Relaxed point defects in N6Nd8Al3 (P-3m1)

Each is one defect in a periodic cell, named by the atoms that it adds and removes. Nearby atoms may have rearranged, and its site needn't be the most stable one. Unless it was free, the lattice is the bulk crystal's, which may come from another functional.

One Al vacancy (Al17N36Nd48), relaxed in r2SCAN:
101
Lattice="0 0 -14.005 10.9863 6.3429 -14.005 10.9863 -6.3429 14.005" pbc="T T T"
Nd 10.984 6.341 -23.499
Al 10.958 3.654 -20.997
Al 13.238 5.008 -21.024
Nd 9.15 3.161 -18.309
Nd 12.821 3.172 -18.3
N 14.651 2.091 -17.052
N 9.176 5.295 -17.052
N 3.67 2.11 -17.024
N 7.318 2.091 -17.044
N 10.989 2.096 -17.038
N 12.788 5.299 -17.047
Nd 1.813 1.044 -15.461
Nd 12.836 1.048 -15.46
Nd 16.459 1.049 -15.464
Nd 20.158 1.046 -15.46
Nd 5.502 1.052 -15.457
Nd 9.136 1.053 -15.463
Nd 10.983 4.25 -15.464
Nd 14.645 4.228 -15.405
N 3.658 0.001 -14.005
N 14.646 0.002 -14.004
N 18.312 0.004 -14.007
N 9.153 3.17 -14.012
N 12.815 3.168 -14.007
Nd 3.662 2.115 -12.609
Nd 7.324 2.101 -12.556
Nd 10.982 2.114 -12.609
Nd 14.648 2.099 -12.547
Nd 9.169 5.294 -12.547
Nd 12.797 5.294 -12.548
N 1.805 1.037 -10.966
N 5.525 1.039 -10.961
N 9.131 1.041 -10.976
N 12.801 1.031 -10.954
N 16.453 1.047 -10.96
N 7.325 4.23 -10.985
N 14.647 4.227 -10.985
N 10.982 4.257 -10.96
Nd 3.659 0.001 -9.713
Nd 10.99 -0.001 -9.715
Nd 18.31 0.007 -9.711
Nd 9.158 3.157 -9.706
Nd 12.811 3.168 -9.711
Nd 7.298 0.015 -9.542
Nd 14.649 0.003 -9.494
Al 14.65 -2.592 -6.991
Al 7.43 -2.515 -6.996
Al 12.324 -1.351 -7.018
Al 5.076 -1.319 -7.014
Al 16.93 -1.283 -7.019
Al 19.71 -1.281 -7.015
Al 9.555 1.166 -6.996
Al 2.245 1.295 -6.991
Al 5.028 1.326 -6.993
Al 12.349 1.274 -6.997
Al 16.963 1.369 -6.992
Al 7.342 2.606 -7.014
Al 14.626 2.6 -7.015
Nd 7.277 0.027 -4.488
Nd 14.647 0.003 -4.507
Nd 21.969 -0.001 -4.507
Nd 5.5 -3.162 -4.304
Nd 9.157 -3.178 -4.299
Nd 12.816 -3.171 -4.29
Nd 16.479 -3.162 -4.294
Nd 3.654 -0.004 -4.294
Nd 10.993 0.001 -4.299
Nd 18.312 -0.004 -4.295
N 9.124 -1.039 -3.122
N 10.982 -4.252 -3.046
N 7.341 -4.222 -3.033
N 5.51 -1.04 -3.039
N 12.835 -1.042 -3.046
N 16.453 -1.039 -3.042
Nd 7.318 -2.096 -1.458
Nd 14.651 -2.092 -1.456
Nd 10.993 -2.118 -1.399
Nd 18.309 -2.111 -1.4
N 10.983 -6.342 0.001
N 5.493 -3.169 -0.007
N 9.155 -3.166 -0.009
N 12.812 -3.169 -0.001
N 16.477 -3.168 0
N 7.33 -0.003 -0.011
N 10.982 -0.003 -0.009
Nd 7.323 -4.224 1.396
Nd 5.505 -1.051 1.449
Nd 9.138 -1.047 1.444
Nd 10.987 -4.25 1.458
Nd 12.836 -1.047 1.458
Nd 16.462 -1.044 1.457
N 7.327 -2.085 3.029
N 10.986 -2.114 3.032
N 14.653 -2.082 3.039
N 9.169 -5.259 3.051
Nd 5.507 -3.167 4.299
Nd 9.158 -3.174 4.29
Nd 12.833 -3.181 4.295
Nd 16.477 -3.169 4.292
Al 8.733 -4.989 7.008
Al 10.994 -3.654 6.987
